Relaxed surfaces of PbNb2Mo4S12 (Pnnm)

Miller indices refer to the conventional cell with roughly a = 5.6 Å, b = 14.7 Å, c = 9.8 Å. A slab's termination, or an adsorbate's site, needn't be the most stable one. Unless it was free, the lattice is the bulk crystal's, which may come from another functional.

A (010) slab (16 Mo, 8 Nb, 4 Pb and 48 S atoms), relaxed in r2SCAN+rVV10:
76
Lattice="9.7122 0 0 0 11.2245 0 0 0 29.5451" pbc="T T F"
Pb 0 11.196 7.725
S 4.856 0.892 9.525
S 1.712 0.989 9.512
S 8 0.989 9.512
S 0 3.726 9.512
S 3.209 3.765 9.537
S 6.503 3.765 9.537
S 1.657 6.542 9.522
S 4.856 6.502 9.527
S 8.056 6.542 9.522
S 0 9.218 9.517
S 3.217 9.35 9.506
S 6.495 9.35 9.506
Mo 1.592 2.813 11.077
Nb 4.856 2.798 11.076
Mo 8.12 2.813 11.077
Nb 0 5.611 11.089
Mo 3.229 5.619 11.083
Mo 6.483 5.619 11.083
Mo 1.638 8.389 11.07
Nb 4.856 8.409 11.062
Mo 8.074 8.389 11.07
Nb 0 11.208 11.061
Mo 3.238 11.201 11.067
Mo 6.474 11.201 11.067
S 1.63 0.936 12.614
S 4.856 0.856 12.622
S 8.082 0.936 12.614
S 0 3.702 12.649
S 3.171 3.765 12.624
S 6.541 3.765 12.624
S 4.856 6.485 12.633
S 1.645 6.564 12.65
S 8.068 6.564 12.65
S 0 9.307 12.605
S 3.177 9.374 12.623
S 6.535 9.374 12.623
Pb 4.856 2.806 14.773
Pb 4.856 8.418 14.773
S 3.171 1.848 16.921
S 6.541 1.848 16.921
S 0 1.91 16.897
S 1.63 4.676 16.931
S 8.082 4.676 16.931
S 4.856 4.756 16.923
S 0 7.53 16.94
S 3.177 7.463 16.923
S 6.535 7.463 16.923
S 1.645 10.273 16.895
S 8.068 10.273 16.895
S 4.856 10.351 16.912
Nb 0 0.002 18.456
Mo 1.592 2.799 18.468
Nb 4.856 2.814 18.469
Mo 8.12 2.799 18.468
Nb 0 5.629 18.485
Mo 3.238 5.636 18.479
Mo 6.474 5.636 18.479
Mo 1.638 8.447 18.475
Nb 4.856 8.428 18.483
Mo 8.074 8.447 18.475
Mo 3.229 11.218 18.462
Mo 6.483 11.218 18.462
S 3.209 1.848 20.009
S 6.503 1.848 20.009
S 0 1.886 20.033
S 1.712 4.623 20.033
S 8 4.623 20.033
S 4.856 4.72 20.02
S 3.217 7.486 20.039
S 6.495 7.486 20.039
S 0 7.619 20.028
S 1.657 10.295 20.023
S 4.856 10.335 20.018
S 8.056 10.295 20.023
Pb 0 5.641 21.82

A (010) slab (32 Mo, 16 Nb, 8 Pb and 96 S atoms), relaxed in r2SCAN+rVV10 with the first 78 atoms held:
152
Lattice="9.7122 0 0 0 11.2245 0 0 0 44.3103" pbc="T T F"
Pb 4.856 2.806 14.773
Pb 4.856 8.418 14.773
S 3.182 1.843 16.921
S 6.53 1.843 16.921
S 0 1.913 16.902
S 1.647 4.663 16.9
S 4.856 4.74 16.92
S 8.065 4.663 16.9
S 0 7.525 16.902
S 3.182 7.456 16.921
S 6.53 7.456 16.921
S 1.647 10.275 16.9
S 8.065 10.275 16.9
S 4.856 10.352 16.92
Nb 0 0.004 18.444
Nb 0 5.616 18.444
Mo 3.238 0.004 18.469
Mo 6.474 0.004 18.469
Mo 1.618 2.811 18.459
Nb 4.856 2.81 18.483
Mo 8.094 2.811 18.459
Mo 3.238 5.617 18.469
Mo 6.474 5.617 18.469
Mo 1.618 8.423 18.459
Nb 4.856 8.422 18.483
Mo 8.094 8.423 18.459
S 0 1.934 20.008
S 3.209 1.857 20.028
S 6.503 1.857 20.028
S 1.674 4.65 20.007
S 8.038 4.65 20.007
S 4.856 4.719 20.026
S 0 7.546 20.008
S 3.209 7.469 20.028
S 6.503 7.469 20.028
S 1.674 10.262 20.007
S 4.856 10.331 20.026
S 8.038 10.262 20.007
Pb 0 0 22.155
Pb 0 5.612 22.155
S 4.856 0.893 24.284
S 1.674 0.963 24.304
S 8.038 0.963 24.304
S 0 3.679 24.302
S 3.209 3.755 24.283
S 6.503 3.755 24.283
S 4.856 6.505 24.284
S 1.674 6.575 24.304
S 8.038 6.575 24.304
S 0 9.291 24.302
S 3.209 9.368 24.283
S 6.503 9.368 24.283
Nb 4.856 2.802 25.827
Mo 3.238 5.608 25.841
Mo 6.474 5.608 25.841
Nb 4.856 8.415 25.827
Mo 3.238 11.22 25.841
Mo 6.474 11.22 25.841
Mo 1.618 2.802 25.851
Mo 8.094 2.802 25.851
Nb 0 5.608 25.866
Mo 1.618 8.414 25.851
Mo 8.094 8.414 25.851
Nb 0 11.221 25.866
S 1.647 0.949 27.41
S 4.856 0.873 27.39
S 8.065 0.949 27.41
S 0 3.699 27.409
S 3.182 3.769 27.389
S 6.53 3.769 27.389
S 4.856 6.485 27.39
S 1.647 6.562 27.41
S 8.065 6.562 27.41
S 0 9.312 27.409
S 3.182 9.381 27.389
S 6.53 9.381 27.389
Pb 4.856 2.806 29.538
Pb 4.856 8.418 29.538
Pb 0 11.196 7.725
S 4.856 0.892 9.525
S 1.712 0.989 9.512
S 8 0.989 9.512
S 0 3.726 9.512
S 3.209 3.765 9.537
S 6.503 3.765 9.537
S 1.657 6.542 9.522
S 4.856 6.502 9.527
S 8.056 6.542 9.522
S 0 9.218 9.517
S 3.217 9.35 9.506
S 6.495 9.35 9.506
Mo 1.592 2.813 11.077
Nb 4.856 2.798 11.076
Mo 8.12 2.813 11.077
Nb 0 5.611 11.089
Mo 3.229 5.619 11.083
Mo 6.483 5.619 11.083
Mo 1.638 8.389 11.07
Nb 4.856 8.409 11.062
Mo 8.074 8.389 11.07
Nb 0 11.208 11.061
Mo 3.238 11.201 11.067
Mo 6.474 11.201 11.067
S 1.63 0.936 12.614
S 4.856 0.856 12.622
S 8.082 0.936 12.614
S 0 3.702 12.649
S 3.171 3.765 12.624
S 6.541 3.765 12.624
S 4.856 6.485 12.633
S 1.645 6.564 12.65
S 8.068 6.564 12.65
S 0 9.307 12.605
S 3.177 9.374 12.623
S 6.535 9.374 12.623
S 3.171 1.848 31.686
S 6.541 1.848 31.686
S 0 1.91 31.662
S 1.63 4.676 31.696
S 8.082 4.676 31.696
S 4.856 4.756 31.688
S 0 7.53 31.706
S 3.177 7.463 31.688
S 6.535 7.463 31.688
S 1.645 10.273 31.66
S 8.068 10.273 31.66
S 4.856 10.351 31.677
Nb 0 0.002 33.221
Mo 1.592 2.799 33.233
Nb 4.856 2.814 33.234
Mo 8.12 2.799 33.233
Nb 0 5.629 33.25
Mo 3.238 5.636 33.244
Mo 6.474 5.636 33.244
Mo 1.638 8.447 33.24
Nb 4.856 8.428 33.248
Mo 8.074 8.447 33.24
Mo 3.229 11.218 33.227
Mo 6.483 11.218 33.227
S 3.209 1.848 34.774
S 6.503 1.848 34.774
S 0 1.886 34.798
S 1.712 4.623 34.798
S 8 4.623 34.798
S 4.856 4.72 34.785
S 3.217 7.486 34.804
S 6.495 7.486 34.804
S 0 7.619 34.793
S 1.657 10.295 34.789
S 4.856 10.335 34.783
S 8.056 10.295 34.789
Pb 0 5.641 36.585
